Relaxed surfaces of Cu3In2 (P-3m1)

Miller indices refer to the conventional cell with roughly a = 4.3 Å, c = 5.5 Å. A slab's termination, or an adsorbate's site, needn't be the most stable one. Unless it was free, the lattice is the bulk crystal's, which may come from another functional.

A (0001) slab (9 Cu and 6 In atoms), relaxed in r2SCAN:
15
Lattice="4.2285 0 0 -2.1143 3.662 0 0 0 28.757" pbc="T T F"
In 0 2.441 7.13
Cu 2.114 1.221 8.206
Cu 0 0 8.949
Cu 0 2.441 9.766
In 2.114 1.221 10.802
In 0 2.441 12.519
Cu 2.114 1.221 13.654
Cu 0 0 14.378
Cu 0 2.441 15.103
In 2.114 1.221 16.238
In 0 2.441 17.955
Cu 2.114 1.221 18.991
Cu 0 0 19.808
Cu 0 2.441 20.551
In 2.114 1.221 21.627

A (01-12) slab (18 Cu and 12 In atoms), relaxed in r2SCAN:
30
Lattice="4.2285 0 0 0 9.0789 0 0 0 25.4174" pbc="T T F"
In 2.114 3.244 7.013
In 2.114 0.211 7.114
Cu 0 4.877 7.255
Cu 2.114 6.141 7.454
Cu 0 7.558 7.485
In 0 3.025 9.262
Cu 2.114 7.774 9.323
Cu 0 0.11 9.375
Cu 2.114 1.455 9.594
In 0 6.071 9.573
Cu 0 1.578 11.452
Cu 2.114 2.976 11.622
In 2.114 6.028 11.625
Cu 0 4.356 11.7
In 2.114 9.013 11.671
Cu 2.114 4.507 13.717
In 0 8.929 13.746
In 0 2.835 13.792
Cu 0 5.886 13.795
Cu 2.114 7.285 13.965
In 2.114 2.792 15.845
Cu 0 7.408 15.823
Cu 2.114 8.753 16.043
Cu 0 1.089 16.095
In 2.114 5.838 16.156
Cu 2.114 1.305 17.932
Cu 0 2.722 17.963
Cu 2.114 3.986 18.162
In 0 8.652 18.303
In 0 5.619 18.404

A (10-10) slab (24 Cu and 16 In atoms), relaxed in r2SCAN:
40
Lattice="6.8312 0 0 1.5963 6.6421 0 0 0 28.988" pbc="T T F"
Cu 8.316 6.554 7.574
In 4.107 0.444 8.186
In 1.391 3.89 8.186
Cu 6.06 2.148 8.525
Cu 3.504 5.39 8.525
In 1.509 1.19 9.39
Cu 3.665 2.889 9.388
In 5.679 4.476 9.698
Cu 7.847 6.185 9.845
Cu 5.454 1.732 10.891
Cu 2.959 4.899 10.891
In 2.792 2.201 11.849
Cu 0.602 0.475 11.89
Cu 4.813 3.793 12.224
In 6.975 5.498 12.197
Cu 4.896 1.269 13.297
In 7.043 2.731 13.26
Cu 2.378 4.464 13.297
In 4.301 6.21 13.26
Cu 0.019 0.015 14.358
Cu 4.195 3.306 14.63
In 4.001 0.59 15.728
Cu 6.149 2.052 15.691
In 1.509 3.753 15.728
Cu 3.432 5.5 15.691
In 5.666 4.466 16.791
Cu 7.828 6.17 16.764
In 1.421 1.12 17.139
Cu 3.611 2.846 17.098
Cu 5.591 1.589 18.097
Cu 2.851 5.065 18.097
Cu 4.794 3.778 19.143
In 6.962 5.487 19.291
Cu 0.549 0.432 19.6
In 2.704 2.131 19.598
Cu 4.985 1.174 20.463
Cu 2.306 4.573 20.463
In 6.938 2.877 20.802
In 4.419 6.073 20.802
Cu 4.325 3.409 21.414

A (11-20) slab (18 Cu and 12 In atoms), relaxed in r2SCAN:
30
Lattice="5.3652 0 0 0 7.324 0 0 0 24.9113" pbc="T T F"
In 3.479 1.289 7.008
In 1.886 6.035 7.008
Cu 0.693 1.141 7.29
Cu 0 3.662 7.346
Cu 4.672 6.183 7.29
In 1.851 2.429 9.252
Cu 4.605 2.401 9.293
Cu 0.76 4.923 9.293
In 3.514 4.895 9.252
Cu 0 0 9.403
In 3.515 1.206 11.391
Cu 0.739 1.25 11.432
Cu 0 3.662 11.374
In 1.85 6.118 11.391
Cu 4.626 6.074 11.432
Cu 0 0 13.537
Cu 4.626 2.412 13.479
In 1.85 2.456 13.52
Cu 0.739 4.912 13.479
In 3.515 4.868 13.52
Cu 0 3.662 15.508
Cu 0.76 1.261 15.618
Cu 4.605 6.063 15.618
In 3.514 1.233 15.66
In 1.851 6.091 15.66
Cu 0 0 17.566
Cu 4.672 2.521 17.621
Cu 0.693 4.803 17.621
In 1.886 2.373 17.903
In 3.479 4.951 17.903
